Relaxed structures from a DFT study of the fcc Al(111) / 3.2 O atoms per nm² / fcc Al(111) junction

They can include metastable forms and reference structures, such as a clean host or a free molecule. Learned potentials proposed many of the starting structures, and made any amorphous part.

The stack (Al90O2), relaxed in r2SCAN under constraints:
92
Lattice="8.4739 0 0 -4.237 7.3387 0 0 0 35" pbc="T T F"
Al 0 1.631 6.5
Al 2.825 1.631 6.5
Al 5.649 1.631 6.5
Al -1.412 4.077 6.5
Al 1.412 4.077 6.5
Al 4.237 4.077 6.5
Al -2.825 6.523 6.5
Al 0 6.523 6.5
Al 2.825 6.523 6.5
Al 1.412 0.815 8.806
Al 4.237 0.815 8.806
Al 7.062 0.815 8.806
Al 0 3.262 8.806
Al 2.825 3.262 8.806
Al 5.649 3.262 8.806
Al -1.412 5.708 8.806
Al 1.412 5.708 8.806
Al 4.237 5.708 8.806
Al 0.002 0.009 11.117
Al 2.825 0.005 11.118
Al 5.648 0.009 11.114
Al -1.409 2.456 11.101
Al 1.414 2.455 11.113
Al 4.239 2.456 11.117
Al -2.822 4.898 11.122
Al -0.001 4.896 11.105
Al 2.827 4.895 11.115
Al -0.008 1.637 13.413
Al 2.81 1.642 13.412
Al 5.681 1.638 13.403
Al -1.407 4.072 13.421
Al 1.403 4.085 13.414
Al 4.238 4.091 13.441
Al -2.832 6.523 13.443
Al 0.012 6.492 13.401
Al 2.829 6.525 13.431
Al 4.408 0.719 15.619
Al 1.324 0.867 15.736
Al 2.739 3.317 15.737
Al 7.098 0.804 15.793
Al 0 3.266 15.8
Al 5.729 3.295 15.759
Al -1.397 5.629 15.755
Al 1.441 5.686 15.787
Al 4.244 5.704 15.786
O 2.872 0.062 16.408
O 4.213 2.378 16.408
Al 0.012 0.001 18.153
Al -1.391 2.444 18.164
Al 1.391 2.461 18.177
Al -2.795 4.878 18.164
Al 0.01 4.883 18.167
Al 2.833 4.883 18.156
Al 1.467 7.311 18.179
Al 4.266 2.441 18.292
Al -1.389 7.326 18.292
Al 0.016 1.62 20.506
Al 2.841 1.625 20.541
Al 5.686 1.617 20.537
Al -1.389 4.066 20.509
Al 1.433 4.072 20.502
Al 4.254 4.084 20.516
Al -2.817 6.508 20.515
Al 0.032 6.499 20.533
Al 2.855 6.508 20.494
Al 1.429 0.803 22.827
Al 4.259 0.808 22.833
Al 7.086 0.8 22.826
Al 0.025 3.249 22.822
Al 2.843 3.254 22.829
Al 5.672 3.253 22.828
Al -1.394 5.697 22.823
Al 1.44 5.696 22.822
Al 4.256 5.698 22.829
Al -1.39 2.442 25.124
Al 1.435 2.442 25.124
Al 4.259 2.442 25.124
Al -2.802 4.888 25.124
Al 0.022 4.888 25.124
Al 2.847 4.888 25.124
Al -4.215 7.334 25.124
Al -1.39 7.334 25.124
Al 1.435 7.334 25.124
Al 0.022 1.627 27.43
Al 2.847 1.627 27.43
Al 5.672 1.627 27.43
Al -1.39 4.073 27.43
Al 1.435 4.073 27.43
Al 4.259 4.073 27.43
Al -2.802 6.519 27.43
Al 0.022 6.519 27.43
Al 2.847 6.519 27.43

The stack (Al90O2), relaxed in r2SCAN under constraints:
92
Lattice="8.4739 0 0 -4.237 7.3387 0 0 0 35" pbc="T T F"
Al 0 1.631 6.5
Al 2.825 1.631 6.5
Al 5.649 1.631 6.5
Al -1.412 4.077 6.5
Al 1.412 4.077 6.5
Al 4.237 4.077 6.5
Al -2.825 6.523 6.5
Al 0 6.523 6.5
Al 2.825 6.523 6.5
Al 1.412 0.815 8.806
Al 4.237 0.815 8.806
Al 7.062 0.815 8.806
Al 0 3.262 8.806
Al 2.825 3.262 8.806
Al 5.649 3.262 8.806
Al -1.412 5.708 8.806
Al 1.412 5.708 8.806
Al 4.237 5.708 8.806
Al 2.829 0.007 11.108
Al 5.645 0.005 11.102
Al 8.469 0.006 11.107
Al 4.232 2.449 11.102
Al -1.413 2.45 11.102
Al 1.414 2.455 11.108
Al -2.826 4.895 11.097
Al 0.001 4.904 11.104
Al 2.818 4.9 11.104
Al -0.001 1.637 13.421
Al 2.821 1.631 13.429
Al 5.642 1.619 13.415
Al -1.4 4.086 13.394
Al 1.404 4.083 13.425
Al 4.229 4.078 13.39
Al -2.817 6.543 13.398
Al 0.006 6.534 13.437
Al 2.808 6.534 13.415
Al 5.653 3.262 15.639
Al 4.235 5.716 15.639
Al 1.398 0.82 15.764
Al 4.22 0.82 15.775
Al 7.066 0.825 15.767
Al 2.778 3.242 15.754
Al -0.004 3.259 15.767
Al -1.383 5.731 15.752
Al 1.399 5.702 15.777
O 5.6 3.325 17.523
O 4.259 5.641 17.522
Al 2.828 0.017 18.143
Al 5.631 0 18.145
Al 1.386 2.437 18.131
Al 0.01 4.9 18.137
Al -0.011 0.074 18.175
Al -1.359 2.409 18.172
Al 4.125 2.386 18.193
Al 2.71 4.836 18.194
Al -2.68 4.984 18.311
Al -0.021 1.632 20.509
Al 2.789 1.619 20.516
Al 5.624 1.612 20.49
Al -1.407 4.065 20.528
Al 1.378 4.067 20.517
Al 4.196 4.062 20.518
Al -0.022 6.518 20.5
Al 2.791 6.519 20.487
Al -2.839 6.55 20.529
Al 1.384 0.809 22.825
Al 4.213 0.809 22.816
Al 7.038 0.806 22.808
Al -0.023 3.248 22.83
Al 2.799 3.249 22.817
Al 5.624 3.248 22.813
Al -1.441 5.695 22.816
Al 1.387 5.695 22.814
Al 4.21 5.699 22.812
Al 1.385 2.443 25.124
Al 4.209 2.443 25.124
Al 7.034 2.443 25.124
Al -0.028 4.889 25.124
Al 2.797 4.889 25.124
Al 5.622 4.889 25.124
Al -1.44 7.336 25.124
Al 1.385 7.336 25.124
Al 4.209 7.336 25.124
Al -0.028 1.628 27.43
Al 2.797 1.628 27.43
Al 5.622 1.628 27.43
Al -1.44 4.074 27.43
Al 1.385 4.074 27.43
Al 4.209 4.074 27.43
Al -2.852 6.52 27.43
Al -0.028 6.52 27.43
Al 2.797 6.52 27.43

The stack (Al90O2), relaxed in r2SCAN under constraints:
92
Lattice="8.4739 0 0 -4.237 7.3387 0 0 0 35" pbc="T T F"
Al 0 1.631 6.5
Al 2.825 1.631 6.5
Al 5.649 1.631 6.5
Al -1.412 4.077 6.5
Al 1.412 4.077 6.5
Al 4.237 4.077 6.5
Al -2.825 6.523 6.5
Al 0 6.523 6.5
Al 2.825 6.523 6.5
Al 1.412 0.815 8.806
Al 4.237 0.815 8.806
Al 7.062 0.815 8.806
Al 0 3.262 8.806
Al 2.825 3.262 8.806
Al 5.649 3.262 8.806
Al -1.412 5.708 8.806
Al 1.412 5.708 8.806
Al 4.237 5.708 8.806
Al 0.001 0.011 11.117
Al 2.823 0.007 11.114
Al 5.65 0.008 11.105
Al -1.409 2.455 11.115
Al 1.411 2.453 11.117
Al 4.234 2.453 11.107
Al -2.823 4.896 11.098
Al 0.002 4.891 11.111
Al 2.825 4.896 11.109
Al -0.011 1.626 13.435
Al 2.836 1.635 13.431
Al 5.651 1.637 13.424
Al -1.419 4.08 13.413
Al 1.417 4.091 13.433
Al 4.244 4.082 13.402
Al -2.825 6.511 13.409
Al 0.005 6.531 13.426
Al 2.829 6.528 13.424
Al 1.426 0.696 15.71
Al 7.039 0.8 15.743
Al -0.089 3.33 15.716
Al 2.897 3.305 15.725
Al 5.641 3.27 15.747
Al 4.242 5.696 15.741
Al 4.249 0.809 15.757
Al -1.411 5.709 15.755
Al 1.417 5.713 15.76
O 1.383 2.422 16.436
Al 5.665 0.01 18.097
Al 4.291 2.471 18.115
Al 6.977 2.527 18.066
Al -2.81 4.908 18.121
Al 2.865 4.928 18.116
Al 0.004 4.95 18.111
Al 4.263 7.234 18.057
Al -1.36 7.318 18.12
Al 1.615 2.563 18.271
O 0.053 1.666 18.646
Al 2.877 1.64 20.509
Al 5.668 1.651 20.468
Al -1.4 4.104 20.474
Al 1.443 4.129 20.509
Al 4.263 4.103 20.485
Al -2.802 6.529 20.473
Al 0.028 6.545 20.462
Al 2.843 6.538 20.464
Al 0.019 1.648 20.554
Al 1.438 0.831 22.808
Al 4.268 0.829 22.797
Al 7.083 0.829 22.809
Al 0.021 3.29 22.811
Al 2.858 3.287 22.807
Al 5.672 3.283 22.797
Al -1.379 5.73 22.791
Al 1.429 5.736 22.801
Al 4.259 5.725 22.798
Al 0.026 0.028 25.1
Al 2.851 0.028 25.1
Al 5.675 0.028 25.1
Al -1.386 2.474 25.1
Al 1.438 2.474 25.1
Al 4.263 2.474 25.1
Al -2.799 4.921 25.1
Al 0.026 4.921 25.1
Al 2.851 4.921 25.1
Al 0.026 1.659 27.406
Al 2.851 1.659 27.406
Al 5.675 1.659 27.406
Al -1.386 4.105 27.406
Al 1.438 4.105 27.406
Al 4.263 4.105 27.406
Al -2.799 6.551 27.406
Al 0.026 6.551 27.406
Al 2.851 6.551 27.406

The stack (Al90O2), relaxed in r2SCAN under constraints:
92
Lattice="8.4739 0 0 -4.237 7.3387 0 0 0 35" pbc="T T F"
Al 0 1.631 6.5
Al 2.825 1.631 6.5
Al 5.649 1.631 6.5
Al -1.412 4.077 6.5
Al 1.412 4.077 6.5
Al 4.237 4.077 6.5
Al -2.825 6.523 6.5
Al 0 6.523 6.5
Al 2.825 6.523 6.5
Al 1.412 0.815 8.806
Al 4.237 0.815 8.806
Al 7.062 0.815 8.806
Al 0 3.262 8.806
Al 2.825 3.262 8.806
Al 5.649 3.262 8.806
Al -1.412 5.708 8.806
Al 1.412 5.708 8.806
Al 4.237 5.708 8.806
Al 0 0.005 11.102
Al 2.828 0.013 11.105
Al 5.646 0.013 11.105
Al 1.419 2.456 11.104
Al 4.237 2.457 11.106
Al 7.054 2.456 11.104
Al -2.823 4.903 11.107
Al 0 4.903 11.104
Al 2.823 4.903 11.107
Al 2.834 1.639 13.437
Al 5.639 1.639 13.437
Al 0 1.65 13.422
Al -1.409 4.087 13.42
Al 1.408 4.087 13.42
Al 4.237 4.067 13.403
Al -2.808 6.54 13.403
Al 0 6.534 13.423
Al 2.808 6.54 13.403
Al 4.236 5.716 15.591
Al 4.236 0.796 15.745
Al 1.414 0.843 15.75
Al 7.059 0.843 15.75
Al -0.001 3.265 15.754
Al 2.805 3.253 15.757
Al 5.668 3.253 15.757
Al -1.393 5.702 15.757
Al 1.392 5.702 15.757
O 4.236 5.829 17.429
Al 4.236 2.279 18.035
Al -1.403 2.438 18.118
Al 1.401 2.438 18.118
Al -2.751 4.874 18.124
Al -0.001 4.881 18.127
Al 2.749 4.874 18.124
Al -1.403 7.317 18.136
Al 1.402 7.317 18.136
Al -0.001 0.145 18.217
O 4.236 3.929 18.825
Al -0.001 1.624 20.522
Al 2.82 1.574 20.521
Al 5.652 1.574 20.521
Al -1.396 4.055 20.51
Al 1.394 4.055 20.51
Al -2.803 6.504 20.504
Al -0.001 6.49 20.514
Al 2.801 6.503 20.504
Al 4.236 4.036 20.665
Al 1.403 0.775 22.824
Al 4.236 0.766 22.842
Al 7.068 0.775 22.824
Al -0.001 3.223 22.839
Al -1.411 5.668 22.838
Al 1.408 5.668 22.838
Al 2.809 3.215 22.854
Al 5.662 3.215 22.854
Al 4.236 5.684 22.855
Al 1.411 2.413 25.142
Al 4.235 2.413 25.142
Al 7.06 2.413 25.142
Al -0.001 4.859 25.142
Al 2.823 4.859 25.142
Al 5.648 4.859 25.142
Al -1.414 7.305 25.142
Al 1.411 7.305 25.142
Al 4.235 7.305 25.142
Al -0.001 1.597 27.448
Al 2.823 1.597 27.448
Al 5.648 1.597 27.448
Al -1.414 4.043 27.448
Al 1.411 4.043 27.448
Al 4.235 4.043 27.448
Al -2.826 6.49 27.448
Al -0.001 6.49 27.448
Al 2.823 6.49 27.448

The stack (Al89O2), relaxed in r2SCAN under constraints:
91
Lattice="8.4739 0 0 -4.237 7.3387 0 0 0 35" pbc="T T F"
Al 0 1.631 6.5
Al 2.825 1.631 6.5
Al 5.649 1.631 6.5
Al -1.412 4.077 6.5
Al 1.412 4.077 6.5
Al 4.237 4.077 6.5
Al -2.825 6.523 6.5
Al 0 6.523 6.5
Al 2.825 6.523 6.5
Al 1.412 0.815 8.806
Al 4.237 0.815 8.806
Al 7.062 0.815 8.806
Al 0 3.262 8.806
Al 2.825 3.262 8.806
Al 5.649 3.262 8.806
Al -1.412 5.708 8.806
Al 1.412 5.708 8.806
Al 4.237 5.708 8.806
Al 0.006 0.01 11.108
Al 2.829 0.001 11.111
Al 5.651 0.005 11.117
Al -1.404 2.455 11.094
Al 1.413 2.452 11.108
Al 4.242 2.453 11.1
Al -2.815 4.899 11.114
Al -0.003 4.891 11.116
Al 2.825 4.896 11.116
Al -0.012 1.634 13.403
Al 2.812 1.638 13.393
Al 5.682 1.638 13.4
Al 1.401 4.072 13.405
Al 4.243 4.082 13.426
Al -2.836 6.509 13.425
Al 0.006 6.491 13.409
Al 2.83 6.519 13.409
Al -1.431 4.052 13.465
Al 4.414 0.785 15.638
Al 1.342 0.869 15.712
Al 2.801 3.326 15.709
Al 7.104 0.808 15.779
Al -0.023 3.251 15.791
Al -1.478 5.558 15.782
Al 1.425 5.687 15.77
Al 4.231 5.706 15.774
O 2.872 0.021 16.366
O 4.156 2.374 16.406
Al 0.018 0.01 18.147
Al -1.379 2.444 18.129
Al -2.797 4.886 18.137
Al 0.012 4.878 18.147
Al 2.835 4.898 18.142
Al 1.4 2.468 18.163
Al 4.313 2.47 18.198
Al 1.47 7.313 18.164
Al -1.376 7.326 18.252
Al 0.024 1.625 20.475
Al 2.859 1.637 20.473
Al 5.692 1.621 20.499
Al -1.38 4.07 20.488
Al 1.44 4.075 20.479
Al 4.266 4.084 20.48
Al -2.804 6.509 20.474
Al 0.038 6.505 20.501
Al 2.859 6.511 20.469
Al 1.442 0.807 22.793
Al 4.267 0.815 22.797
Al 7.099 0.803 22.793
Al 0.034 3.25 22.792
Al 2.855 3.254 22.79
Al 5.681 3.254 22.801
Al -1.383 5.702 22.79
Al 1.45 5.701 22.798
Al 4.269 5.701 22.796
Al -1.379 2.444 25.091
Al 1.446 2.444 25.091
Al 4.271 2.444 25.091
Al -2.791 4.89 25.091
Al 0.034 4.89 25.091
Al 2.858 4.89 25.091
Al -4.203 7.336 25.091
Al -1.379 7.336 25.091
Al 1.446 7.336 25.091
Al 0.034 1.628 27.397
Al 2.858 1.628 27.397
Al 5.683 1.628 27.397
Al -1.379 4.074 27.397
Al 1.446 4.074 27.397
Al 4.271 4.074 27.397
Al -2.791 6.521 27.397
Al 0.034 6.521 27.397
Al 2.858 6.521 27.397

The stack (Al90O2), relaxed in r2SCAN under constraints:
92
Lattice="8.4739 0 0 -4.237 7.3387 0 0 0 35" pbc="T T F"
Al 0 1.631 6.5
Al 2.825 1.631 6.5
Al 5.649 1.631 6.5
Al -1.412 4.077 6.5
Al 1.412 4.077 6.5
Al 4.237 4.077 6.5
Al -2.825 6.523 6.5
Al 0 6.523 6.5
Al 2.825 6.523 6.5
Al 1.412 0.815 8.806
Al 4.237 0.815 8.806
Al 7.062 0.815 8.806
Al 0 3.262 8.806
Al 2.825 3.262 8.806
Al 5.649 3.262 8.806
Al -1.412 5.708 8.806
Al 1.412 5.708 8.806
Al 4.237 5.708 8.806
Al 2.83 0.008 11.11
Al 5.649 0.008 11.114
Al 8.468 0.008 11.11
Al -1.412 2.449 11.108
Al 4.236 2.449 11.108
Al 1.412 2.456 11.1
Al -2.825 4.9 11.105
Al 0.005 4.902 11.116
Al 2.819 4.902 11.116
Al 0.017 1.634 13.4
Al 2.807 1.634 13.4
Al 5.649 1.635 13.418
Al -1.403 4.093 13.4
Al 1.412 4.073 13.433
Al 4.227 4.093 13.399
Al -2.825 6.531 13.421
Al -0.006 6.516 13.44
Al 2.83 6.516 13.44
Al 5.649 3.29 15.634
Al 4.118 0.857 15.708
Al 7.179 0.857 15.708
Al 1.412 0.811 15.775
Al 0.016 3.249 15.783
Al 2.808 3.249 15.783
Al 1.412 5.621 15.764
Al -1.423 5.712 15.772
Al 4.246 5.712 15.772
O 5.649 0.056 16.421
O 5.649 3.201 17.515
Al 0.016 0.008 18.153
Al 2.807 0.008 18.153
Al -1.295 2.401 18.228
Al 1.412 2.446 18.161
Al 4.118 2.401 18.228
Al 0.009 4.884 18.164
Al 2.814 4.884 18.164
Al -2.825 4.975 18.172
Al 1.411 7.306 18.302
Al 0.016 1.623 20.536
Al 2.806 1.623 20.536
Al 5.648 1.622 20.518
Al -1.408 4.08 20.495
Al 1.411 4.065 20.515
Al 4.231 4.08 20.495
Al -2.826 6.522 20.502
Al -0.011 6.503 20.536
Al 2.833 6.502 20.536
Al 1.411 0.801 22.836
Al 4.235 0.808 22.828
Al 7.061 0.808 22.828
Al -0.007 3.249 22.825
Al 2.829 3.249 22.825
Al 5.648 3.249 22.822
Al -1.419 5.694 22.82
Al 1.411 5.695 22.83
Al 4.241 5.694 22.82
Al 1.411 2.442 25.129
Al 4.236 2.442 25.129
Al 7.06 2.442 25.129
Al -0.001 4.888 25.129
Al 2.823 4.888 25.129
Al 5.648 4.888 25.129
Al -1.414 7.334 25.129
Al 1.411 7.334 25.129
Al 4.236 7.334 25.129
Al -0.001 1.626 27.435
Al 2.823 1.626 27.435
Al 5.648 1.626 27.435
Al -1.414 4.073 27.435
Al 1.411 4.073 27.435
Al 4.236 4.073 27.435
Al -2.826 6.519 27.435
Al -0.001 6.519 27.435
Al 2.823 6.519 27.435

The stack (Al90O2), relaxed in r2SCAN under constraints:
92
Lattice="8.4739 0 0 -4.237 7.3387 0 0 0 35" pbc="T T F"
Al 0 1.631 6.5
Al 2.825 1.631 6.5
Al 5.649 1.631 6.5
Al -1.412 4.077 6.5
Al 1.412 4.077 6.5
Al 4.237 4.077 6.5
Al -2.825 6.523 6.5
Al 0 6.523 6.5
Al 2.825 6.523 6.5
Al 1.412 0.815 8.806
Al 4.237 0.815 8.806
Al 7.062 0.815 8.806
Al 0 3.262 8.806
Al 2.825 3.262 8.806
Al 5.649 3.262 8.806
Al -1.412 5.708 8.806
Al 1.412 5.708 8.806
Al 4.237 5.708 8.806
Al -0.003 0.012 11.122
Al 2.818 0.014 11.095
Al 5.657 0.016 11.103
Al -1.407 2.453 11.125
Al 1.404 2.453 11.121
Al 4.238 2.46 11.108
Al -0.001 4.882 11.101
Al 2.828 4.895 11.097
Al 5.645 4.892 11.109
Al -0.007 6.527 13.322
Al 2.821 1.649 13.433
Al 5.638 1.64 13.444
Al -1.428 4.084 13.443
Al 1.432 4.079 13.419
Al 4.223 4.081 13.415
Al -2.84 6.52 13.43
Al 2.831 6.504 13.421
Al 0.014 1.623 13.452
O -0.019 6.531 15.2
Al 7.074 0.709 15.757
Al 1.407 0.817 15.815
Al 0.1 3.309 15.762
Al 2.827 3.27 15.815
Al 5.556 3.314 15.764
Al 4.229 5.702 15.808
Al 4.218 0.923 15.876
Al -1.519 5.664 15.87
Al 1.496 5.662 15.863
O -1.403 2.442 16.43
Al 2.804 0.011 18.165
Al 1.424 2.457 18.179
Al 4.221 2.471 18.192
Al 0.008 4.895 18.174
Al 2.83 4.893 18.198
Al 5.618 4.894 18.195
Al 1.415 7.335 18.173
Al 4.229 7.328 18.178
Al 7.058 2.45 18.303
Al 0.002 1.626 20.525
Al 2.822 1.628 20.494
Al 5.63 1.622 20.52
Al -1.419 4.097 20.523
Al 1.413 4.086 20.51
Al 4.226 4.08 20.523
Al -2.825 6.526 20.496
Al -0.012 6.527 20.489
Al 2.816 6.517 20.511
Al 1.412 0.815 22.824
Al 4.229 0.811 22.817
Al 7.053 0.82 22.829
Al -0.003 3.265 22.829
Al 2.818 3.258 22.823
Al 5.642 3.262 22.826
Al -1.415 5.711 22.819
Al 1.402 5.71 22.817
Al 4.234 5.712 22.825
Al -0.004 0.007 25.122
Al 2.82 0.007 25.122
Al 5.645 0.007 25.122
Al -1.417 2.453 25.122
Al 1.408 2.453 25.122
Al 4.233 2.453 25.122
Al -2.829 4.9 25.122
Al -0.004 4.9 25.122
Al 2.82 4.9 25.122
Al -0.004 1.638 27.428
Al 2.82 1.638 27.428
Al 5.645 1.638 27.428
Al -1.417 4.084 27.428
Al 1.408 4.084 27.428
Al 4.233 4.084 27.428
Al -2.829 6.53 27.428
Al -0.004 6.53 27.428
Al 2.82 6.53 27.428

The stack (Al90O2), relaxed in r2SCAN under constraints:
92
Lattice="8.4739 0 0 -4.237 7.3387 0 0 0 35" pbc="T T F"
Al 0 1.631 6.5
Al 2.825 1.631 6.5
Al 5.649 1.631 6.5
Al -1.412 4.077 6.5
Al 1.412 4.077 6.5
Al 4.237 4.077 6.5
Al -2.825 6.523 6.5
Al 0 6.523 6.5
Al 2.825 6.523 6.5
Al 1.412 0.815 8.806
Al 4.237 0.815 8.806
Al 7.062 0.815 8.806
Al 0 3.262 8.806
Al 2.825 3.262 8.806
Al 5.649 3.262 8.806
Al -1.412 5.708 8.806
Al 1.412 5.708 8.806
Al 4.237 5.708 8.806
Al 0.002 0.003 11.116
Al 2.826 0.006 11.121
Al 5.649 0.005 11.105
Al -1.413 2.456 11.113
Al 1.414 2.456 11.115
Al 4.237 2.453 11.118
Al -2.824 4.904 11.117
Al 0.004 4.904 11.1
Al 2.826 4.902 11.113
Al 0.004 1.634 13.429
Al 2.816 1.632 13.442
Al 5.66 1.604 13.402
Al -1.383 4.088 13.403
Al 1.402 4.088 13.411
Al 4.221 4.089 13.413
Al -2.825 6.537 13.44
Al 0.006 6.522 13.418
Al 2.814 6.534 13.413
Al 5.812 3.173 15.617
Al 2.739 3.317 15.729
Al 4.154 5.768 15.73
Al 4.249 0.742 15.752
Al 1.415 0.821 15.779
Al 7.092 0.8 15.782
Al 0.036 3.257 15.788
Al -1.338 5.747 15.751
Al 1.412 5.718 15.799
O 4.284 2.51 16.422
O 5.625 4.83 16.421
Al 0.013 0.004 18.173
Al 2.831 0.003 18.181
Al 5.664 -0.001 18.174
Al -1.352 2.417 18.192
Al 1.419 2.445 18.172
Al 0.02 4.888 18.17
Al 2.804 4.913 18.196
Al 4.243 2.441 18.308
Al -2.814 4.899 18.307
Al 1.423 0.816 20.53
Al 4.254 0.799 20.545
Al 7.073 0.81 20.523
Al 0.019 3.265 20.526
Al -1.387 5.716 20.545
Al 1.418 5.714 20.519
Al 2.826 3.266 20.562
Al 5.67 3.256 20.568
Al 4.241 5.718 20.558
Al 0.014 1.631 22.842
Al 2.835 1.632 22.848
Al 1.423 4.082 22.849
Al -2.811 6.525 22.843
Al 2.834 6.524 22.846
Al 5.667 1.629 22.851
Al -1.395 4.079 22.853
Al 4.25 4.076 22.852
Al 0.014 6.524 22.851
Al -1.398 2.441 25.145
Al 1.426 2.441 25.145
Al 4.251 2.441 25.145
Al -2.811 4.888 25.145
Al 0.014 4.888 25.145
Al 2.839 4.888 25.145
Al -4.223 7.334 25.145
Al -1.398 7.334 25.145
Al 1.426 7.334 25.145
Al 1.426 0.811 27.451
Al 4.251 0.811 27.451
Al 7.076 0.811 27.451
Al 0.014 3.257 27.451
Al 2.839 3.257 27.451
Al 5.663 3.257 27.451
Al -1.398 5.703 27.451
Al 1.426 5.703 27.451
Al 4.251 5.703 27.451

The stack (Al89O2), relaxed in r2SCAN under constraints:
91
Lattice="8.4739 0 0 -4.237 7.3387 0 0 0 35" pbc="T T F"
Al 0 1.631 6.5
Al 2.825 1.631 6.5
Al 5.649 1.631 6.5
Al -1.412 4.077 6.5
Al 1.412 4.077 6.5
Al 4.237 4.077 6.5
Al -2.825 6.523 6.5
Al 0 6.523 6.5
Al 2.825 6.523 6.5
Al 1.412 0.815 8.806
Al 4.237 0.815 8.806
Al 7.062 0.815 8.806
Al 0 3.262 8.806
Al 2.825 3.262 8.806
Al 5.649 3.262 8.806
Al -1.412 5.708 8.806
Al 1.412 5.708 8.806
Al 4.237 5.708 8.806
Al 2.826 0.005 11.13
Al 8.467 0.009 11.111
Al 4.233 2.444 11.113
Al 7.059 2.449 11.112
Al 1.409 2.456 11.111
Al -2.82 4.903 11.093
Al 0.001 4.899 11.095
Al 2.814 4.906 11.102
Al 1.411 7.337 11.122
Al -0.001 1.622 13.421
Al 2.809 1.634 13.43
Al 5.667 1.597 13.405
Al -1.381 4.084 13.387
Al 1.41 4.084 13.409
Al 4.223 4.09 13.367
Al -2.832 6.531 13.43
Al 0.009 6.511 13.429
Al 2.847 6.496 13.478
Al 5.778 3.224 15.602
Al 2.685 3.319 15.732
Al -1.423 5.761 15.745
Al 1.388 0.819 15.771
Al 4.238 0.757 15.755
Al 7.091 0.763 15.778
Al -0.005 3.26 15.766
Al 1.44 5.708 15.796
O 4.247 2.553 16.374
O 5.634 4.828 16.379
Al 2.815 0.019 18.139
Al 5.628 0.017 18.137
Al 8.443 0.022 18.116
Al 1.381 2.472 18.141
Al -0.026 4.927 18.149
Al 2.753 4.931 18.149
Al -1.404 2.444 18.172
Al 5.585 4.944 18.184
Al 4.216 2.459 18.261
Al -0.017 1.636 20.456
Al 2.788 1.639 20.484
Al 5.635 1.633 20.5
Al -1.433 4.098 20.471
Al 1.382 4.093 20.471
Al 4.212 4.098 20.497
Al -0.022 6.538 20.481
Al 2.8 6.545 20.476
Al -2.852 6.551 20.474
Al 1.385 0.831 22.795
Al 4.21 0.832 22.795
Al 7.043 0.831 22.789
Al -0.024 3.272 22.788
Al 2.793 3.277 22.791
Al 5.626 3.282 22.793
Al -1.436 5.722 22.789
Al 1.39 5.718 22.788
Al 4.211 5.723 22.796
Al 2.801 0.021 25.088
Al 5.625 0.021 25.088
Al 8.45 0.021 25.088
Al 1.388 2.467 25.088
Al 4.213 2.467 25.088
Al 7.037 2.467 25.088
Al -0.024 4.913 25.088
Al 2.801 4.913 25.088
Al 5.625 4.913 25.088
Al -0.024 1.651 27.394
Al 2.801 1.651 27.394
Al 5.625 1.651 27.394
Al -1.436 4.098 27.394
Al 1.388 4.098 27.394
Al 4.213 4.098 27.394
Al -2.849 6.544 27.394
Al -0.024 6.544 27.394
Al 2.801 6.544 27.394

The stack (Al89O2), relaxed in r2SCAN under constraints:
91
Lattice="8.4739 0 0 -4.237 7.3387 0 0 0 35" pbc="T T F"
Al 0 1.631 6.5
Al 2.825 1.631 6.5
Al 5.649 1.631 6.5
Al -1.412 4.077 6.5
Al 1.412 4.077 6.5
Al 4.237 4.077 6.5
Al -2.825 6.523 6.5
Al 0 6.523 6.5
Al 2.825 6.523 6.5
Al 1.412 0.815 8.806
Al 4.237 0.815 8.806
Al 7.062 0.815 8.806
Al 0 3.262 8.806
Al 2.825 3.262 8.806
Al 5.649 3.262 8.806
Al -1.412 5.708 8.806
Al 1.412 5.708 8.806
Al 4.237 5.708 8.806
Al -0.003 0.006 11.102
Al 2.826 0.012 11.1
Al 5.647 0.005 11.102
Al 7.057 2.449 11.097
Al 1.412 2.461 11.1
Al 4.233 2.455 11.104
Al 0.005 4.899 11.106
Al 2.821 4.9 11.105
Al 5.645 4.897 11.107
Al 0.006 1.639 13.396
Al 2.814 1.637 13.409
Al 5.648 1.634 13.41
Al -1.408 4.094 13.4
Al 1.415 4.086 13.432
Al 4.226 4.084 13.434
Al -2.824 6.532 13.402
Al -0.007 6.524 13.414
Al 2.82 6.524 13.432
Al 1.411 0.815 15.743
Al 4.183 0.791 15.728
Al 7.069 0.845 15.696
Al 0.027 3.283 15.749
Al 2.804 3.253 15.745
Al 5.669 3.257 15.693
Al -1.422 5.712 15.74
Al 1.395 5.707 15.744
Al 4.249 5.724 15.731
O 7.024 0.772 17.499
O 5.583 3.262 17.495
Al 1.394 2.458 18.105
Al 0.002 4.878 18.108
Al 2.805 4.89 18.134
Al -1.426 7.332 18.097
Al 0.041 0.008 18.156
Al 4.164 2.393 18.173
Al -2.806 4.934 18.153
Al 1.327 7.307 18.174
Al -0.026 1.638 20.449
Al -1.422 4.043 20.449
Al 2.787 1.619 20.476
Al 5.613 1.609 20.493
Al 1.382 4.057 20.461
Al 4.199 4.064 20.466
Al -2.847 6.508 20.468
Al -0.033 6.493 20.476
Al 2.797 6.495 20.474
Al 1.388 0.794 22.765
Al 4.207 0.791 22.766
Al 7.043 0.786 22.784
Al -0.022 3.238 22.78
Al 2.801 3.238 22.773
Al 5.627 3.244 22.785
Al -1.437 5.681 22.763
Al 1.39 5.683 22.773
Al 4.217 5.688 22.764
Al 1.386 2.425 25.072
Al 4.21 2.425 25.072
Al 7.035 2.425 25.072
Al -0.026 4.872 25.072
Al 2.798 4.872 25.072
Al 5.623 4.872 25.072
Al -1.439 7.318 25.072
Al 1.386 7.318 25.072
Al 4.21 7.318 25.072
Al -0.026 1.61 27.379
Al 2.798 1.61 27.379
Al 5.623 1.61 27.379
Al -1.439 4.056 27.379
Al 1.386 4.056 27.379
Al 4.21 4.056 27.379
Al -2.851 6.502 27.379
Al -0.026 6.502 27.379
Al 2.798 6.502 27.379
